Relaxed structures: amorphous SiO2/HfO2 with an oxide layer of 75% Pa and 25% Li

Each slab has the added oxide between SiO2 below and HfO2 above. Learned potentials melted, quenched and relaxed it. DFT then relaxed only its middle, for up to 12 steps.

A slab (Hf24Li2O112Pa6Si24), relaxed in r2SCAN:
168
Lattice="10.5 0 0 0 10.5 0 0 0 29" pbc="T T F"
O 2.688 8.373 5.073
O 5.634 8.903 5.113
O 8.114 7.74 5.17
O 8.917 5.226 5.405
O 0.233 7.231 5.395
O 9.83 2.774 5.618
O 2.514 5.866 5.743
O 7.098 3.295 5.822
Si 9.237 6.753 5.833
Si 4.132 8.754 5.775
O 1.936 1.716 5.894
Si 1.753 7.309 5.92
Si 7.04 8.724 5.917
O 4.581 2.198 6.083
Si 8.638 3.799 6.119
O 4.945 4.82 6.064
O 7.721 10.191 6.136
Si 0.407 1.832 6.445
O 3.812 10.216 6.383
O 10.269 0.332 6.489
Si 5.612 3.394 6.487
Si 3.354 1.25 6.594
Si 3.883 5.871 6.638
O 4.424 7.41 6.663
Si 8.854 0.055 7.249
O 6.888 8.104 7.439
O 9.16 6.843 7.456
O 1.863 7.658 7.54
O 8.757 3.938 7.745
O 0.353 2.418 7.983
O 8.46 1.379 8.099
O 5.71 3.415 8.091
O 3.043 1.366 8.163
O 3.432 5.638 8.193
Si 8.254 7.881 8.31
O 9.001 9.326 8.293
Si 9.342 2.672 8.577
Si 2.546 6.866 8.818
Li 4.293 9.254 9.347
O 1.321 6.223 9.649
Si 5.383 3.62 9.707
Si 3.23 1.423 9.781
O 7.874 7.388 9.769
O 3.561 7.633 9.822
O 4.029 2.812 10.078
O 9.265 2.9 10.131
O 5.151 5.12 10.34
O 4.005 0.168 10.378
O 1.711 1.465 10.428
O 6.658 2.994 10.518
Si 8.079 2.658 11.203
Si 0.838 6.2 11.193
O 10.005 7.141 11.287
Si 8.441 7.472 11.287
O 8.08 1.104 11.662
O 0.595 4.743 11.732
Si 0.976 1.146 11.826
Pa 4.351 6.427 11.819
O 8.197 8.975 11.822
O 0 10.29 11.839
O 7.465 6.362 12.02
O 2.06 6.908 12.053
Li 3.852 10.489 12.232
Si 8.901 10.358 12.324
O 10.494 2.235 12.435
O 8.4 3.776 12.37
O 2.215 0.884 12.902
O 4.046 4.832 12.981
Si 7.904 5.191 13.086
O 3.396 8.868 13.164
Hf 0.103 3.942 13.501
O 5.233 6.893 13.608
O 9.229 5.731 13.788
Pa 1.68 8.386 13.847
O 8.736 10.49 13.923
O 10.293 8.233 14.037
O 6.775 4.644 14.081
O 1.21 5.534 14.354
Si 1.986 1.269 14.518
O 1.302 2.702 14.649
Hf 5.003 5.239 14.784
O 1.114 10.454 15.01
O 3.42 1.231 15.283
O 9.463 3.857 15.259
O 3.007 6.852 15.473
O 3.352 4.271 15.642
Si 2.141 5.314 15.645
Pa 9.419 9.769 15.821
O 8.434 7.953 15.965
Pa 9.707 6.24 16.149
O 6.399 1.488 16.159
O 9.623 1.368 16.35
O 5.785 3.908 16.32
Pa 8.002 2.991 16.357
O 0.511 8.182 16.449
O 4.968 6.167 16.802
Si 3.883 7.384 16.796
O 4.729 8.73 16.819
Pa 4.536 2.107 16.883
O 7.973 5.244 16.91
O 1.106 5.354 16.86
O 2.249 2.618 17.947
Hf 0.458 1.596 17.977
O 2.78 7.349 18.009
O 10.082 10.101 17.995
O 7.62 10.152 18.01
O 9.733 3.267 18.068
Hf 6.19 5.126 18.192
O 9.869 6.801 18.342
O 1.934 10.312 18.304
O 7.161 3.233 18.354
O 6.88 7.156 18.43
Hf 6.024 9.057 18.374
O 4.737 0.5 18.477
Hf 0.795 8.519 18.508
O 4.64 3.438 18.611
Hf 3.01 3.462 19.674
O 4.939 5.682 19.668
Hf 8.455 7.094 19.735
Hf 3.292 10.332 19.728
Hf 8.729 10.362 19.73
O 10.045 1.504 19.777
Hf 8.586 3.145 19.763
O 4.606 8.668 19.777
Hf 3.496 6.912 19.898
O 9.873 8.652 20.014
O 7.782 5.13 20.08
O 2.202 5.218 20.217
O 2.082 8.577 20.249
O 7.521 1.545 20.314
O 2.458 1.645 20.341
O 7.329 8.814 20.268
O 3.369 3.414 21.919
O 8.62 3.407 21.921
O 3.375 6.907 21.919
O 8.623 6.909 21.918
O 3.373 10.405 21.922
O 8.623 10.406 21.921
O 0.844 3.408 22.116
O 6.094 3.408 22.115
O 0.85 6.91 22.111
O 6.099 6.909 22.118
O 0.847 10.408 22.116
O 6.097 10.407 22.113
Hf 1.96 1.658 22.405
Hf 7.211 1.658 22.405
Hf 1.962 5.159 22.403
Hf 7.211 5.158 22.404
Hf 1.966 8.659 22.405
Hf 7.215 8.658 22.406
Hf 4.623 3.408 23.503
Hf 9.874 3.407 23.505
Hf 4.628 6.908 23.505
Hf 9.881 6.908 23.5
Hf 4.631 10.406 23.503
Hf 9.878 10.406 23.505
O 0.523 1.657 23.932
O 3.334 1.664 23.874
O 5.774 1.656 23.928
O 8.583 1.659 23.878
O 0.524 5.158 23.926
O 3.331 5.161 23.879
O 5.773 5.157 23.929
O 8.584 5.161 23.875
O 0.53 8.656 23.928
O 3.339 8.657 23.879
O 5.78 8.659 23.93
O 8.589 8.659 23.878

A slab (Hf24Li2O112Pa6Si24), relaxed in r2SCAN:
168
Lattice="10.5 0 0 0 10.5 0 0 0 29" pbc="T T F"
O 8.064 9.692 5.048
O 6.904 7.275 5.289
O 8.141 2.042 5.489
O 1.685 6.778 5.559
O 9.667 7.594 5.563
O 1.143 9.414 5.553
O 4.306 6.373 5.685
Si 8.178 8.204 5.753
O 1.596 1.596 5.866
O 2.412 4.269 5.927
Si 8.206 0.493 6.042
Si 0.683 7.931 6.087
O 10.346 3.455 6.241
Si 2.838 5.842 6.212
Si 5.647 7.048 6.341
Si 0.858 0.258 6.434
Si 1.409 3.101 6.5
O 9.749 0.4 6.557
Si 8.802 3.103 6.566
O 8.108 4.556 6.74
O 6.993 0.261 7.137
O 5.395 8.51 7.07
O 7.948 8.412 7.373
O 6.148 6.028 7.489
O 0.767 7.976 7.717
O 2.857 6.079 7.806
Si 6.639 9.309 7.806
O 4.107 0.423 7.997
O 8.52 2.298 7.962
O 1.36 10.481 7.957
O 1.627 2.932 8.086
Si 7.375 5.182 8.058
Si 0.899 9.18 8.808
O 6.852 3.969 8.992
O 8.453 5.969 8.989
Si 5.007 0.439 9.239
Si 7.417 2.471 9.16
Si 2.523 6.593 9.32
O 6.109 9.617 9.309
O 6.12 1.625 9.408
Si 1.652 3.69 9.515
O 2.022 8.137 9.629
O 1.543 5.309 9.722
O 10.41 9.521 10.043
O 0.305 3.107 10.175
O 2.961 3.165 10.345
O 3.817 6.45 10.334
O 8.289 2.35 10.528
Si 8.465 6.067 10.603
O 4.112 0.669 10.668
O 9.467 7.248 11.027
Si 9.498 3.223 11.062
O 6.957 6.298 11.133
Si 3.371 1.936 11.299
O 9.075 4.753 11.354
Si 9.777 8.781 11.351
O 8.417 9.605 11.6
O 5.847 8.687 11.901
Pa 5.082 6.73 11.987
O 1.992 1.496 12.079
O 6.55 0.768 12.297
Si 6.997 9.711 12.323
O 4.422 2.519 12.483
O 9.947 2.623 12.507
O 0.161 8.72 12.742
Si 0.769 1.857 13.046
Si 5.457 1.478 13.223
O 5.671 5.326 13.456
O 3.894 7.555 13.656
O 0.247 0.542 13.769
O 4.515 0.318 13.903
Li 10.035 4.16 13.867
O 7.26 9.354 13.912
O 3.037 5.062 14.071
O 1.189 2.974 14.152
Si 0.434 9.487 14.153
O 6.176 2.42 14.353
Hf 4.769 4.096 14.695
O 1.947 9.22 14.759
O 8.78 4.125 15.16
Pa 2.908 6.722 15.231
O 9.9 9.225 15.391
O 3.468 2.525 15.451
Si 1.862 2.792 15.624
O 0.739 6.92 15.647
Pa 3.552 10.454 15.703
O 8.543 0.952 15.937
Hf 7.704 2.824 15.918
Pa 7.521 9.596 15.911
Li 7.821 5.684 16.027
O 1.408 1.279 16.143
O 6.276 4.23 16.166
O 7.999 7.64 16.225
O 4.162 5.279 16.346
O 5.493 0.514 16.406
O 1.315 4.031 16.483
O 4.244 8.198 16.517
Pa 10.133 7.648 17.22
Pa 10.286 0.849 17.672
O 9.135 2.837 17.666
O 9.195 5.726 17.705
O 8.816 9.623 17.714
O 3.358 0.011 17.79
O 6.62 2.489 18.002
Hf 5.371 4.391 17.992
O 6.592 6.126 18.026
O 0.918 9.481 17.962
O 1.219 6.21 18.114
Hf 0.209 4.357 18.192
O 6.269 9.477 18.225
Hf 5.225 7.639 18.296
O 1.005 2.463 18.426
Hf 5.2 0.958 18.493
O 4.094 2.835 18.486
O 4.212 5.785 18.904
O 9.004 7.771 19.371
O 9.021 0.849 19.497
Hf 7.976 6.013 19.536
O 3.71 8.128 19.459
Hf 2.377 9.659 19.547
Hf 7.969 2.646 19.568
Hf 7.825 9.49 19.585
Hf 2.538 2.379 19.695
Hf 2.464 6.342 19.663
O 9.193 4.305 19.811
O 6.548 4.296 19.934
O 3.805 0.757 20.009
O 1.605 4.382 19.959
O 1.236 0.764 20.1
O 6.555 0.848 20.058
O 6.535 7.774 20.076
O 1.3 7.939 20.153
O 2.461 2.592 21.72
O 7.716 2.588 21.728
O 2.465 6.087 21.72
O 7.716 6.082 21.725
O 2.461 9.585 21.719
O 7.71 9.591 21.727
O 5.186 2.588 21.913
O 10.437 2.592 21.924
O 5.189 6.088 21.921
O 10.437 6.091 21.917
O 5.184 9.591 21.922
O 10.43 9.588 21.911
Hf 1.046 0.838 22.2
Hf 6.301 0.84 22.211
Hf 1.052 4.342 22.205
Hf 6.303 4.337 22.208
Hf 1.05 7.841 22.201
Hf 6.299 7.839 22.208
Hf 3.713 2.587 23.304
Hf 8.964 2.589 23.315
Hf 3.713 6.087 23.308
Hf 8.966 6.088 23.309
Hf 3.71 9.588 23.306
Hf 8.964 9.587 23.308
O 2.414 0.838 23.672
O 4.855 0.842 23.732
O 7.667 0.842 23.687
O 10.109 0.834 23.728
O 2.415 4.343 23.682
O 4.857 4.334 23.727
O 7.667 4.338 23.686
O 10.111 4.343 23.733
O 2.417 7.84 23.677
O 4.858 7.837 23.732
O 7.67 7.838 23.678
O 10.112 7.841 23.73

A slab (Hf24Li2O112Pa6Si24), relaxed in r2SCAN:
168
Lattice="10.5 0 0 0 10.5 0 0 0 29" pbc="T T F"
O 3.106 8.949 5.127
O 0.48 10.253 5.156
O 5.95 8.423 5.279
O 4.925 0.256 5.608
O 8.492 9.428 5.715
Si 4.584 9.181 5.805
O 8.967 1.576 5.857
Si 1.683 9.349 5.851
Si 9.61 0.079 6.035
O 7.892 6.78 5.954
Si 7.364 8.308 6.123
O 0.907 7.991 6.244
O 6.48 2.259 6.371
O 8.209 4.13 6.547
O 10.202 5.732 6.666
Si 5.309 1.259 6.812
Si 8.014 2.541 6.779
Si 8.597 5.654 6.897
O 3.987 2.076 7.181
O 2.145 10.183 7.162
Si 0.682 6.831 7.322
O 4.511 8.769 7.399
O 10.131 0.107 7.592
O 2.105 6.207 7.694
O 7.072 8.589 7.706
O 5.833 0.377 8.075
O 1.533 2.036 8.141
Si 1.116 0.447 8.156
Si 5.747 9.278 8.345
O 8.243 2.182 8.351
Si 3.064 2.583 8.379
O 3.358 4.165 8.446
O 8.265 6.064 8.447
O 0.012 7.313 8.727
Si 2.675 5.5 9.014
Si 9.393 6.445 9.557
O 3.611 6.731 9.648
O 0.905 10.419 9.644
O 6 2.659 9.69
O 3.504 1.91 9.79
Si 7.524 2.149 9.789
O 5.758 9.204 9.973
O 9.935 4.97 10.073
O 2.044 4.807 10.363
O 7.576 0.657 10.489
Si 4.772 2.311 10.716
O 2.865 9.294 10.717
O 8.216 3.1 10.907
O 9.076 7.319 10.858
Si 3.166 7.728 10.869
Si 1.43 9.999 11.091
Si 6.314 10.285 11.088
Si 9.414 4.112 11.365
O 5.222 0.932 11.508
O 1.839 7.024 11.462
O 4.46 3.613 11.605
O 1.644 0.858 11.915
O 10.432 2.93 11.92
O 4.339 7.548 11.987
O 0.456 9.064 11.974
Pa 2.913 4.98 12.318
O 8.955 5.209 12.434
O 6.814 9.483 12.404
Li 8.545 1.632 12.605
Pa 10.364 7.106 12.627
Si 1.059 2.09 12.726
O 2.322 3.015 13.097
O 1.026 5.411 13.141
Li 7.073 6.098 13.105
O 9.015 10.428 13.527
Si 4.286 7.895 13.611
Si 7.812 9.361 13.703
O 8.289 7.799 13.915
O 6.455 4.545 14.011
O 2.734 7.595 13.989
O 5.398 6.882 14.145
O 4.575 9.416 14.111
O 0.591 1.71 14.226
O 8.209 2.411 14.383
O 3.365 4.921 14.416
Si 7.663 3.871 14.855
O 0.099 7.193 14.955
O 8.851 4.933 15.147
O 7.184 9.9 15.137
O 3.517 1.325 15.341
Pa 2.289 2.962 15.523
Pa 9.469 0.912 15.58
Hf 5.271 5.383 15.598
Pa 5.153 0.04 15.783
Pa 1.988 6.616 15.79
Hf 8.755 6.768 15.946
O 1.063 4.56 15.999
O 0.264 9.957 16.082
O 6.806 3.648 16.262
O 3.861 6.725 16.336
O 6.915 6.336 16.404
O 4.071 3.867 16.509
O 10.379 2.454 16.658
O 4.31 9.264 17.277
O 5.664 0.99 17.477
O 1.503 7.742 17.63
O 9.139 8.004 17.558
O 9.1 0.31 17.816
O 2.186 2.679 17.778
O 9.14 5.529 17.768
Hf 0.154 4.007 18.041
Hf 7.213 4.501 18.034
O 5.322 5.539 18.048
Hf 0.091 9.341 18.068
O 1.983 5.199 18.18
O 2.067 10.204 18.306
Hf 3.803 4.084 18.518
O 8.618 3.156 18.578
Si 3.463 9.408 18.624
O 5.838 3.286 18.925
Hf 1.938 1.483 19.448
Hf 8.897 6.933 19.423
O 7.101 7.949 19.43
O 3.59 7.985 19.41
Hf 9.051 1.434 19.468
Hf 5.5 1.452 19.462
Hf 1.768 6.712 19.47
Hf 5.495 6.871 19.545
O 0.351 2.676 19.573
O 0.111 8.015 19.727
O 3.649 2.518 19.817
O 3.966 10.491 19.788
O 0.181 0.174 19.907
O 0.121 5.442 19.91
O 7.253 5.492 19.914
O 7.241 0.599 19.968
O 3.696 5.502 20.03
O 1.959 1.375 21.6
O 5.46 1.375 21.604
O 8.96 1.376 21.603
O 1.962 6.627 21.609
O 5.46 6.623 21.607
O 8.964 6.627 21.606
O 1.964 4.1 21.799
O 5.463 4.096 21.8
O 8.964 4.1 21.803
O 1.964 9.348 21.802
O 5.464 9.346 21.798
O 8.962 9.348 21.8
Hf 0.213 5.215 22.091
Hf 3.714 5.214 22.089
Hf 7.213 5.212 22.088
Hf 0.212 10.463 22.085
Hf 3.714 10.461 22.084
Hf 7.214 10.463 22.087
Hf 1.963 2.625 23.186
Hf 5.462 2.624 23.19
Hf 8.963 2.625 23.189
Hf 1.962 7.877 23.194
Hf 5.463 7.876 23.19
Hf 8.962 7.876 23.191
O 0.212 1.33 23.556
O 3.712 1.329 23.554
O 7.213 1.329 23.561
O 0.215 3.77 23.613
O 3.713 3.771 23.614
O 7.211 3.77 23.615
O 0.212 6.581 23.565
O 3.714 6.58 23.562
O 7.213 6.58 23.56
O 0.212 9.024 23.613
O 3.714 9.022 23.614
O 7.211 9.021 23.614

A slab (Hf24Li2O112Pa6Si24), relaxed in r2SCAN:
168
Lattice="10.5 0 0 0 10.5 0 0 0 29" pbc="T T F"
O 5.563 3.87 5.149
O 8.309 4.967 5.163
O 2.836 3.386 5.383
O 0.028 6.51 5.423
O 0.514 9.245 5.539
O 0.252 3.848 5.647
O 1.137 1.319 5.841
Si 7.028 4.199 5.851
Si 9.777 5.136 5.885
O 6.629 0.207 6.044
Si 4.324 3.213 6.025
O 9.182 0.542 6.062
O 7.637 2.713 6.059
Si 1.472 2.885 6.12
O 4.456 1.588 6.154
O 4.326 9.26 6.203
Si 0.607 7.782 6.253
Si 0.201 0.11 6.374
Si 5.103 0.162 6.596
Si 7.81 1.194 6.559
O 2.194 7.564 6.571
O 6.644 5.121 7.146
Si 3.623 8.075 7.142
O 4.365 4.037 7.448
O 4.559 6.758 7.355
O 9.522 5.233 7.472
O 10.154 7.907 7.576
O 1.792 2.909 7.711
Si 5.218 5.362 7.914
O 0.399 10.289 7.995
O 5.194 0.178 8.203
O 7.838 1.337 8.161
O 3.38 8.829 8.567
Si 10.381 8.952 8.808
Si 9.398 4.767 8.994
Si 1.694 3.462 9.243
O 8.104 3.818 9.256
Si 4.212 10.007 9.294
O 0.199 3.984 9.418
O 2.717 4.718 9.428
Si 7.851 2.213 9.546
O 5.316 5.428 9.524
O 3.098 0.617 9.571
O 0.699 7.976 9.845
O 9.194 9.557 9.765
O 9.286 6.043 10.004
O 9.112 1.65 10.359
Si 3.99 4.938 10.389
O 6.541 2.2 10.509
O 1.872 2.508 10.537
O 4.893 9.426 10.636
O 0.755 0.172 10.809
Si 2.167 0.945 10.839
Si 10.42 6.934 10.821
Si 9.641 0.211 10.873
Li 7.121 5.516 10.934
O 4.378 3.55 11.057
O 3.68 6.156 11.409
O 1.021 6.011 11.545
Si 5.711 2.911 11.749
O 9.554 7.716 11.914
O 2.956 0.361 12.133
O 7.015 6.855 12.248
O 9.171 0.056 12.392
O 6.494 4.201 12.395
Si 2.375 6.19 12.424
Pa 4.178 9.139 12.651
O 5.217 1.924 12.882
Si 8.392 7.351 12.965
O 2.474 7.669 13.09
O 2.54 4.987 13.44
O 8.649 6.06 13.911
O 5.06 7.583 13.858
O 8.041 8.663 13.876
O 5.583 10.112 13.989
Pa 6.322 5.669 14.11
O 0.213 8.539 14.262
Pa 9.436 10.138 14.476
O 0.33 1.264 14.557
O 3.178 9.717 14.56
Hf 4.608 1.383 14.73
O 3.075 2.511 15.112
O 8.734 2.365 15.195
O 0.473 3.92 15.155
Li 10.006 5.57 15.188
Hf 2.485 4.351 15.314
O 6.114 2.355 15.507
Si 10.367 2.486 15.506
O 4.507 5.153 15.464
O 6.845 7.048 15.547
Pa 2 8.258 15.463
O 1.576 6.33 15.803
Pa 5.808 8.819 15.775
O 7.409 4.61 15.865
Si 7.471 2.981 16.027
O 0.492 9.86 16.28
O 7.741 10.064 16.273
O 4.017 7.635 16.424
O 4.655 0.18 16.479
O 0.088 2.242 17.12
Hf 4.359 5.753 17.442
O 2.84 4.324 17.547
O 7.829 2.865 17.596
O 9.48 4.905 17.903
O 6.132 6.645 17.862
O 5.669 4.177 18.029
Hf 7.527 5.16 18.043
O 2.412 9.109 18.039
O 5.936 9.147 18.086
Pa 0.647 0.032 18.194
O 9.455 8.961 18.218
O 2.393 1.298 18.287
Hf 7.752 10.331 18.299
Hf 4.296 0.203 18.493
O 6.229 1.109 18.715
Hf 9.596 3.153 18.8
O 9.272 1.044 18.916
Hf 2.672 3.179 19.228
O 4.036 6.871 19.215
O 7.861 6.699 19.508
O 0.786 6.882 19.469
Hf 5.878 2.934 19.582
Hf 5.995 7.776 19.577
O 4.177 1.824 19.719
Hf 2.424 7.938 19.719
O 0.795 3.515 19.831
Hf 9.547 7.748 19.796
O 7.755 3.931 19.869
O 7.63 9.2 20.03
O 4.245 9.321 20.02
O 4.22 4.22 20.053
O 0.758 9.383 20.068
O 2.478 0.6 21.626
O 5.983 0.597 21.625
O 9.481 0.601 21.626
O 2.487 5.85 21.639
O 5.986 5.849 21.639
O 9.489 5.854 21.645
O 2.482 3.323 21.831
O 5.985 3.322 21.828
O 9.484 3.326 21.834
O 2.486 8.57 21.823
O 5.985 8.568 21.824
O 9.485 8.573 21.832
Hf 0.735 4.441 22.127
Hf 4.234 4.438 22.12
Hf 7.734 4.44 22.125
Hf 0.736 9.688 22.108
Hf 4.235 9.686 22.106
Hf 7.734 9.686 22.11
Hf 2.481 1.848 23.214
Hf 5.983 1.848 23.213
Hf 9.482 1.848 23.215
Hf 2.488 7.104 23.221
Hf 5.985 7.102 23.222
Hf 9.488 7.105 23.228
O 0.73 0.553 23.583
O 4.233 0.555 23.577
O 7.731 0.553 23.582
O 0.732 2.995 23.648
O 4.232 2.996 23.643
O 7.731 2.995 23.647
O 0.743 5.807 23.603
O 4.238 5.807 23.594
O 7.735 5.807 23.6
O 7.734 8.25 23.643
O 0.739 8.251 23.642
O 4.236 8.252 23.642

A slab (Hf24Li2O112Pa6Si24), relaxed in r2SCAN:
168
Lattice="10.5 0 0 0 10.5 0 0 0 29" pbc="T T F"
O 8.124 0.929 5.143
O 9.106 3.44 5.344
O 7.974 6.078 5.287
O 0.269 1.223 5.415
O 7.489 8.835 5.36
O 5.513 0.102 5.456
Si 9.298 1.867 5.781
Si 7.098 10.354 5.805
O 2.879 0.58 5.955
O 4.642 2.486 6.048
Si 7.268 7.373 6.041
Si 8.251 4.642 6.066
O 5.643 7.14 6.08
O 1.047 9.253 6.22
Si 1.318 0.357 6.336
Si 4.408 0.924 6.34
O 6.774 4.021 6.265
O 4.247 4.987 6.303
O 2.831 7.26 6.399
Si 5.257 3.793 6.734
Si 4.265 6.544 6.723
Si 1.547 7.996 7.126
O 7.22 0.104 7.417
O 9.171 1.807 7.401
O 0.276 7.023 7.409
O 9.016 5.047 7.455
O 8.074 7.434 7.474
O 4.71 0.629 7.93
O 1.049 0.831 7.873
Si 9.333 6.546 8.029
O 5.75 8.758 8.233
O 5.366 3.629 8.347
O 4.401 6.579 8.345
O 2.059 8.61 8.534
Si 6.03 10.327 8.47
Si 10.263 1.562 8.554
O 2.837 3.448 8.907
O 0.26 2.932 9.28
Si 5.135 7.677 9.275
Si 4.331 3.193 9.516
O 9.508 0.589 9.596
O 9.309 6.596 9.618
O 6.786 0.081 9.893
Si 1.595 3.485 10.015
Si 2.587 8.801 10.031
O 4.247 1.673 10.139
O 4.2 8.689 10.153
O 6.076 6.862 10.275
Si 8.323 10.456 10.49
O 2.252 10.298 10.559
O 1.331 4.938 10.717
O 4.602 4.094 10.828
O 8.731 8.911 10.754
O 2.134 7.512 10.863
Si 9.072 7.35 11.034
Si 3.049 1.127 11.11
O 1.973 2.383 11.2
Si 1.345 6.329 11.62
O 8.32 0.767 11.878
O 6.699 2.888 11.912
Si 6.327 6.768 11.899
O 10.407 7.031 11.864
O 7.942 6.704 11.961
Si 5.413 3.847 12.219
O 3.701 0.706 12.51
O 5.868 5.347 12.612
Li 4.608 9.338 12.592
O 5.593 7.866 12.73
Si 7.648 1.91 12.799
O 1.936 6.073 13.087
O 4.58 3.18 13.422
O 8.806 2.789 13.505
O 6.739 1.127 13.917
O 9.984 5.118 14.187
Li 5.162 6.568 14.152
Hf 4.448 1.37 14.3
Pa 0.244 3.251 14.402
O 4.601 9.825 14.442
O 0.189 1.27 14.89
O 6.933 6.511 15.01
Pa 1.407 6.64 15.137
O 1.037 8.656 15.142
O 3.674 7.324 15.162
O 2.785 1.386 15.347
O 1.684 4.63 15.485
Si 4.273 8.767 15.615
Pa 8.115 5.24 15.67
Pa 7.274 0.059 15.942
Hf 1.391 0.11 16.031
O 6.36 3.892 16.026
O 9.023 9.607 15.967
O 5.677 1.231 16.206
O 9.509 3.511 16.172
O 9.69 6.768 16.201
O 5.746 8.78 16.396
O 3.052 9.372 16.548
O 7.932 1.643 17.655
O 0.936 1.673 17.706
Pa 9.55 8.175 17.748
Pa 5.963 3.017 17.818
O 1.155 7.05 17.787
O 7.65 6.991 17.909
O 0.85 9.639 17.903
O 4.078 1.842 18.03
O 4.132 4.349 18.015
O 7.951 4.357 18.013
O 7.625 9.592 18.027
O 4.302 7.113 18.085
Hf 9.603 3.084 18.227
O 0.803 4.258 18.178
Hf 2.498 3.065 18.407
Hf 2.676 8.348 18.45
Hf 5.994 8.276 18.482
O 4.39 9.568 18.564
O 9.626 6.836 19.502
Hf 0.756 0.435 19.553
Hf 7.84 0.427 19.573
O 6.103 1.596 19.576
Hf 0.869 5.734 19.564
Hf 4.315 5.689 19.57
Hf 7.798 5.679 19.583
Hf 4.272 0.627 19.669
O 9.577 1.64 19.676
O 2.42 1.665 19.887
O 6.07 4.325 19.898
O 6.071 6.822 19.911
O 2.563 6.857 19.904
O 9.556 9.595 19.904
O 2.573 4.324 20.047
O 9.526 4.334 20.02
O 2.39 9.606 20.046
O 6.266 9.568 20.124
O 0.81 0.227 21.697
O 4.31 0.234 21.693
O 7.81 0.234 21.695
O 0.814 5.477 21.701
O 4.311 5.485 21.698
O 7.81 5.487 21.701
O 0.812 2.951 21.891
O 4.311 2.959 21.894
O 7.814 2.961 21.889
O 0.811 8.201 21.882
O 4.312 8.208 21.896
O 7.81 8.208 21.894
Hf 2.561 4.073 22.183
Hf 6.062 4.077 22.179
Hf 9.565 4.075 22.182
Hf 2.56 9.321 22.175
Hf 6.06 9.325 22.181
Hf 9.562 9.323 22.176
Hf 0.81 1.484 23.282
Hf 4.31 1.486 23.279
Hf 7.811 1.49 23.278
Hf 0.811 6.739 23.28
Hf 4.31 6.736 23.285
Hf 7.811 6.74 23.285
O 2.56 0.191 23.647
O 9.56 0.194 23.649
O 6.058 0.196 23.65
O 2.559 2.633 23.711
O 6.064 2.637 23.703
O 9.561 2.636 23.708
O 2.564 5.444 23.655
O 6.059 5.446 23.653
O 9.561 5.446 23.654
O 2.556 7.886 23.706
O 6.061 7.888 23.712
O 9.565 7.888 23.705
